Relaxed structures: Pm-3m KZnF3(110) on Pnma LaGaO3(100)

2 cells of KZnF3(110) on 1 of LaGaO3(100), with [1-10] along [001]; the film is strained by −3.4% and −3.7% in the plane and +3.5% along its normal. The learned potential PET-MAD placed the film on the substrate, for up to three pairs of terminations. DFT then relaxed up to 6 Å on each side of the interface, with the rest of the substrate held and the rest of the film rigid, and the same atoms of each slab alone.

The interface (42 F, 14 Ga, 14 K, 14 La, 42 O and 14 Zn atoms), relaxed in r2SCAN+rVV10:
140
Lattice="5.5103 0 0 0 7.7711 0 0 0 53.76" pbc="T T F"
O 1.032 3.967 7.297
O 1.028 7.688 7.297
La 0.16 1.944 8.144
O 3.164 5.83 8.149
O 2.596 1.939 8.325
Ga 2.615 3.963 8.338
Ga 2.613 7.696 8.337
La 0.061 5.83 8.36
O 4.293 0.219 9.398
O 4.291 3.667 9.395
O 1.589 4.148 9.931
O 1.587 7.505 9.93
La 2.841 1.942 10.853
O 0.347 1.943 10.994
Ga 5.508 3.898 11.012
O 5.153 5.828 11.003
Ga 5.508 7.759 11.013
La 2.749 5.828 11.207
O 4.005 0.286 12.257
O 4.006 3.598 12.257
O 1.233 4.173 12.558
O 1.233 7.484 12.558
La 5.482 1.943 13.663
O 3.137 5.828 13.735
Ga 2.755 0 13.784
O 2.374 1.943 13.834
Ga 2.755 3.886 13.784
La 0.028 5.828 13.906
O 4.277 0.287 15.01
O 4.277 3.599 15.01
O 1.522 4.173 15.304
O 1.522 7.484 15.304
La 2.784 1.943 16.408
Ga 0 0 16.53
Ga 0 3.886 16.53
O 5.129 5.828 16.48
O 0.382 1.943 16.58
La 2.727 5.828 16.652
O 3.988 0.287 17.756
O 3.988 3.599 17.756
O 1.233 4.173 18.049
O 1.233 7.484 18.049
La 5.482 1.943 19.153
O 3.137 5.828 19.226
Ga 2.755 0 19.275
O 2.374 1.943 19.325
Ga 2.755 3.886 19.275
La 0.028 5.828 19.397
O 4.277 0.269 20.495
O 4.277 3.616 20.494
O 1.516 4.167 20.794
O 1.516 7.49 20.794
La 2.773 1.943 21.901
Ga 0.006 0.007 22.014
Ga 0.006 3.879 22.014
O 5.154 5.829 22.014
O 0.366 1.943 22.051
La 2.715 5.829 22.142
O 3.996 0.276 23.211
O 3.996 3.61 23.212
O 1.22 4.143 23.569
O 1.22 7.514 23.568
La 5.471 1.943 24.642
O 3.049 5.828 24.631
Ga 2.802 0.034 24.738
O 2.365 1.944 24.726
Ga 2.802 3.852 24.739
La 5.448 5.828 24.817
O 4.321 0.153 25.905
O 4.321 3.732 25.906
F 1.479 4.109 26.242
F 1.479 7.547 26.242
F 0.188 1.943 27.54
F 5.356 5.829 27.544
Zn 5.304 0.029 27.573
K 2.721 1.944 27.586
Zn 5.305 3.857 27.573
K 2.662 5.828 27.75
F 3.963 0.055 29.078
F 3.965 3.83 29.078
F 1.161 3.94 29.089
F 1.16 7.716 29.09
Zn 2.552 0.004 30.538
F 2.548 1.942 30.548
Zn 2.552 3.881 30.538
F 2.611 5.829 30.548
K 5.33 1.942 30.56
K 5.329 5.828 30.556
F 1.177 0 32.012
F 3.933 0 32.012
F 1.177 3.885 32.012
F 3.933 3.885 32.012
Zn 5.31 0 33.487
K 2.555 1.942 33.487
F 5.31 1.942 33.487
Zn 5.31 3.885 33.487
K 2.555 5.828 33.487
F 5.31 5.828 33.487
F 1.177 0 34.963
F 3.933 0 34.963
F 1.177 3.885 34.963
F 3.933 3.885 34.963
Zn 2.555 0 36.438
F 2.555 1.942 36.438
K 5.31 1.942 36.438
Zn 2.555 3.885 36.438
F 2.555 5.828 36.438
K 5.31 5.828 36.438
F 1.177 0 37.914
F 3.933 0 37.914
F 1.177 3.885 37.914
F 3.933 3.885 37.914
Zn 5.31 0 39.389
K 2.555 1.942 39.389
F 5.31 1.942 39.389
Zn 5.31 3.885 39.389
K 2.555 5.828 39.389
F 5.31 5.828 39.389
F 1.177 0 40.865
F 3.933 0 40.865
F 1.177 3.885 40.865
F 3.933 3.885 40.865
Zn 2.556 0.001 42.343
F 2.562 1.944 42.339
K 5.278 1.943 42.314
Zn 2.556 3.887 42.343
F 2.562 5.829 42.339
K 5.278 5.828 42.314
F 1.052 -0.001 43.671
F 1.052 3.885 43.671
F 3.845 0.001 43.92
F 3.845 3.886 43.92
Zn 5.343 0.001 45.254
K 2.396 1.945 45.309
Zn 5.343 3.887 45.254
K 2.396 5.831 45.309
F 4.978 1.945 45.399
F 4.978 5.831 45.399
F 1.256 0.001 46.472
F 1.256 3.886 46.472

The strained slab of Pm-3m KZnF3(110) alone (42 F, 14 K and 14 Zn atoms), relaxed in r2SCAN+rVV10:
70
Lattice="5.5103 0 0 0 7.7711 0 0 0 33.6" pbc="T T F"
F 1.232 3.888 6.781
F 1.232 7.768 6.78
F 4.968 1.942 7.837
K 2.384 1.942 7.899
K 2.384 5.828 7.908
F 4.969 5.827 7.852
Zn 5.318 0 7.992
Zn 5.318 3.884 7.992
F 3.804 0.004 9.306
F 3.804 3.881 9.307
F 1.018 0.002 9.581
F 1.018 3.882 9.581
Zn 2.529 -0.001 10.892
F 2.545 1.942 10.907
K 5.254 1.942 10.939
Zn 2.529 3.884 10.892
F 2.545 5.827 10.899
K 5.254 5.827 10.935
F 1.151 3.884 12.374
F 3.906 3.884 12.374
F 1.151 7.77 12.374
F 3.906 7.77 12.374
K 2.528 1.942 13.85
F 5.284 1.942 13.85
Zn 5.284 3.884 13.85
K 2.528 5.827 13.85
F 5.284 5.827 13.85
Zn 5.284 7.77 13.85
F 1.151 3.884 15.325
F 3.906 3.884 15.325
F 1.151 7.77 15.325
F 3.906 7.77 15.325
F 2.528 1.942 16.801
K 5.284 1.942 16.801
Zn 2.528 3.884 16.801
F 2.528 5.827 16.801
K 5.284 5.827 16.801
Zn 2.528 7.77 16.801
F 1.151 3.884 18.276
F 3.906 3.884 18.276
F 1.151 7.77 18.276
F 3.906 7.77 18.276
K 2.528 1.942 19.752
F 5.284 1.942 19.752
Zn 5.284 3.884 19.752
K 2.528 5.827 19.752
F 5.284 5.827 19.752
Zn 5.284 7.77 19.752
F 1.151 3.884 21.227
F 3.906 3.884 21.227
F 1.151 7.77 21.227
F 3.906 7.77 21.227
Zn 2.529 0 22.706
F 2.536 1.943 22.702
K 5.252 1.942 22.677
Zn 2.529 3.886 22.706
F 2.536 5.828 22.702
K 5.252 5.827 22.677
F 1.026 3.884 24.034
F 1.026 7.769 24.034
F 3.818 0 24.282
F 3.818 3.885 24.282
Zn 5.317 0 25.616
Zn 5.317 3.886 25.616
K 2.369 1.944 25.671
K 2.369 5.83 25.671
F 4.952 1.944 25.761
F 4.952 5.83 25.761
F 1.23 0 26.834
F 1.23 3.885 26.834

The interface (42 F, 14 Ga, 14 K, 14 La, 42 O and 14 Zn atoms), relaxed in r2SCAN+rVV10:
140
Lattice="5.5103 0 0 0 7.7711 0 0 0 53.76" pbc="T T F"
O 1.026 3.901 7.317
O 4.745 7.749 7.271
O 2.537 1.768 8.225
La 0.128 1.846 8.3
Ga 2.582 3.889 8.337
O 2.949 5.832 8.264
Ga 3.117 7.728 8.253
La 0.034 5.755 8.353
O 4.255 3.638 9.282
O 1.3 7.517 9.653
O 4.018 0.18 9.875
O 1.591 4.049 9.965
La 2.779 1.924 10.959
O 5.134 5.769 10.997
O 0.307 1.94 11.05
Ga 0.008 3.883 11.079
La 2.716 5.895 11.112
Ga 5.49 7.729 11.068
O 3.98 3.593 12.251
O 4.046 0.281 12.399
O 1.233 4.173 12.579
O 1.233 7.484 12.579
La 5.482 1.943 13.683
Ga 2.755 0 13.805
Ga 2.755 3.886 13.805
O 3.137 5.828 13.755
O 2.374 1.943 13.855
La 0.028 5.828 13.927
O 4.277 0.287 15.031
O 4.277 3.599 15.031
O 1.522 4.173 15.324
O 1.522 7.484 15.324
La 2.784 1.943 16.429
O 5.129 5.828 16.501
Ga 0 0 16.55
O 0.382 1.943 16.6
Ga 0 3.886 16.55
La 2.727 5.828 16.672
O 3.988 0.287 17.777
O 3.988 3.599 17.777
O 1.233 4.173 18.07
O 1.233 7.484 18.07
La 5.482 1.943 19.174
O 3.137 5.828 19.246
Ga 2.755 0 19.296
O 2.374 1.943 19.346
Ga 2.755 3.886 19.296
La 0.028 5.828 19.418
O 4.301 3.621 20.497
O 4.196 0.285 20.617
O 1.444 7.487 20.715
O 1.539 4.162 20.832
Ga 0.021 0.03 22.028
La 2.787 1.932 21.981
Ga 0.01 3.896 22.033
O 5.167 5.85 22.022
O 0.368 1.969 22.098
La 2.74 5.841 22.114
O 3.972 3.679 23.189
O 1.413 7.523 23.335
O 4.193 0.266 23.492
O 1.21 4.176 23.618
La 0.027 1.99 24.707
O 2.439 1.998 24.668
O 3.07 5.881 24.71
Ga 2.649 0.048 24.771
Ga 2.847 3.911 24.756
La 5.489 5.901 24.771
O 4.391 3.765 25.892
O 1.157 7.697 25.973
F 4.008 0.252 26.221
F 1.55 4.098 26.289
F 5.332 5.889 27.521
Zn 0.115 0.059 27.607
F 0.13 2.008 27.627
Zn 5.382 3.936 27.575
K 2.764 2.046 27.683
K 2.722 5.943 27.693
F 1.396 0.019 29.131
F 4.189 0.103 29.086
F 4.076 3.939 29.09
F 1.281 4.027 29.101
Zn 2.781 0.08 30.566
F 2.726 2.023 30.551
K 5.503 2.025 30.568
Zn 2.712 3.968 30.556
F 2.776 5.909 30.583
K 5.499 5.903 30.586
F 1.371 0.08 32.034
F 4.126 0.08 32.034
F 1.371 3.965 32.034
F 4.126 3.965 32.034
Zn 5.503 0.08 33.51
K 2.748 2.022 33.51
F 5.503 2.022 33.51
Zn 5.503 3.965 33.51
K 2.748 5.908 33.51
F 5.503 5.908 33.51
F 1.371 0.08 34.985
F 4.126 0.08 34.985
F 1.371 3.965 34.985
F 4.126 3.965 34.985
Zn 2.748 0.08 36.461
F 2.748 2.022 36.461
K 5.503 2.022 36.461
Zn 2.748 3.965 36.461
F 2.748 5.908 36.461
K 5.503 5.908 36.461
F 1.371 0.08 37.936
F 4.126 0.08 37.936
F 1.371 3.965 37.936
F 4.126 3.965 37.936
Zn 5.503 0.08 39.412
K 2.748 2.022 39.412
F 5.503 2.022 39.412
Zn 5.503 3.965 39.412
K 2.748 5.908 39.412
F 5.503 5.908 39.412
F 1.371 0.08 40.887
F 4.126 0.08 40.887
F 1.371 3.965 40.887
F 4.126 3.965 40.887
K 5.471 2.022 42.337
K 5.471 5.908 42.337
Zn 2.749 0.081 42.365
F 2.756 2.023 42.362
Zn 2.749 3.967 42.365
F 2.756 5.909 42.362
F 1.246 0.079 43.694
F 1.246 3.965 43.694
F 4.038 0.081 43.942
F 4.038 3.966 43.942
Zn 0.026 0.081 45.276
K 2.589 2.025 45.331
Zn 0.026 3.967 45.276
K 2.589 5.911 45.331
F 5.171 2.025 45.421
F 5.171 5.911 45.421
F 1.449 0.081 46.494
F 1.449 3.966 46.494
